Relaxed point defects in In2TeS4 (I4/m)

Each is one defect in a periodic cell, named by the atoms that it adds and removes. Nearby atoms may have rearranged, and its site needn't be the most stable one. Unless it was free, the lattice is the bulk crystal's, which may come from another functional.

One interstitial Te atom (In16S32Te9, charge +4), loosely relaxed in r2SCAN+rVV10:
57
Lattice="7.2761 -7.2761 6.7571 7.2761 7.2761 6.7571 -7.2761 -7.2761 6.7571" pbc="T T T"
S 1.171 -2.43 3.379
Te -0.009 -0.047 3.373
S 2.365 1.133 3.372
In -0.119 -3.84 5.087
In 3.777 -0.157 5.082
S -1.343 -2.382 6.707
S 5.926 -2.403 6.747
S 2.317 -1.375 6.705
Te -0.019 -0.044 6.731
Te 7.256 -0.046 6.749
S -2.367 -6 6.751
S 4.926 -6.001 6.806
S 1.311 -4.971 6.76
S 4.904 1.281 6.75
S 5.939 4.891 6.806
Te 7.268 7.23 6.766
In -3.488 -7.431 8.429
In 3.473 -7.23 8.427
In -0.029 -3.691 8.416
In 7.354 -3.532 8.422
In 3.627 -0.058 8.41
In 7.158 3.433 8.431
S 1.312 -9.736 10.129
S -2.16 -8.615 10.138
S 4.884 -8.513 10.136
S 2.135 -6.045 10.13
S -1.349 -4.915 10.139
S 6.077 -4.947 10.133
Te 3.437 -3.63 10.135
S 1.277 -2.351 10.133
S 8.542 -2.198 10.126
S 4.849 -1.383 10.129
S 2.284 1.237 10.131
S 9.672 1.279 10.135
S 5.975 2.102 10.139
Te 3.553 3.407 10.124
In 3.464 -7.232 11.839
In 7.361 -3.526 11.836
In -0.006 -10.96 11.852
In -0.021 -3.691 11.856
In 3.628 -0.063 11.852
In 10.896 -0.044 11.856
S 2.334 -8.656 13.516
S 4.92 -6 13.459
S 1.313 -4.973 13.515
S 8.585 -4.986 13.458
S 5.928 -2.402 13.508
S 9.617 -1.381 13.511
Te 7.263 -0.045 13.511
S 1.314 -12.264 13.562
S 2.325 -1.376 13.566
In 3.619 -7.321 15.171
In 7.264 -3.683 15.165
Te 3.684 -10.78 16.889
S 4.962 -8.619 16.892
S 5.974 -5.028 16.888
Te 3.806 -3.759 16.885

One interstitial Te atom (In16S32Te9, charge +3, atomic moments summing to 0.6 μB), loosely relaxed in r2SCAN+rVV10:
57
Lattice="7.2761 -7.2761 6.7571 7.2761 7.2761 6.7571 -7.2761 -7.2761 6.7571" pbc="T T T"
S 1.173 -2.433 3.375
Te -0.011 -0.05 3.375
S 2.369 1.134 3.373
In -0.119 -3.789 5.096
In 3.727 -0.157 5.095
S 4.917 -6 6.74
S 1.311 -4.972 6.748
Te 7.262 -0.051 6.745
S 4.909 1.276 6.744
S 5.932 4.879 6.743
S -2.367 -5.999 6.76
S -1.341 -2.39 6.766
S 5.933 -2.404 6.762
S 2.327 -1.376 6.768
Te -0.014 -0.044 6.906
In -3.543 -7.434 8.413
In 3.521 -7.223 8.412
In -0.022 -3.718 8.425
In 7.362 -3.586 8.413
In 3.652 -0.052 8.423
In 7.155 3.482 8.416
S 1.305 -9.706 10.13
S -2.208 -8.613 10.135
S 4.878 -8.512 10.135
S 2.179 -6.043 10.129
S -1.341 -4.946 10.138
S 6.073 -4.945 10.134
Te 3.461 -3.628 10.137
S 1.28 -2.375 10.135
S 8.545 -2.242 10.128
S 4.88 -1.375 10.134
S 2.305 1.249 10.131
S 9.64 1.273 10.13
S 5.974 2.145 10.137
Te 3.558 3.432 10.131
In -0.013 -10.937 11.842
In -0.016 -3.721 11.848
In 7.366 -3.581 11.849
In 3.65 -0.051 11.842
In 10.867 -0.048 11.842
In 3.516 -7.221 11.852
Te -0.016 -0.052 13.359
S 1.31 -12.261 13.5
S 2.336 -8.655 13.503
S 4.915 -5.999 13.522
S 1.314 -4.977 13.527
S 8.589 -4.978 13.522
S 5.932 -2.4 13.496
S 2.329 -1.377 13.501
S 9.612 -1.378 13.52
Te 7.262 -0.047 13.519
In 3.595 -7.327 15.179
In 7.259 -3.656 15.176
Te 3.682 -10.805 16.882
S 4.939 -8.625 16.892
S 5.964 -5.005 16.887
Te 3.781 -3.753 16.888
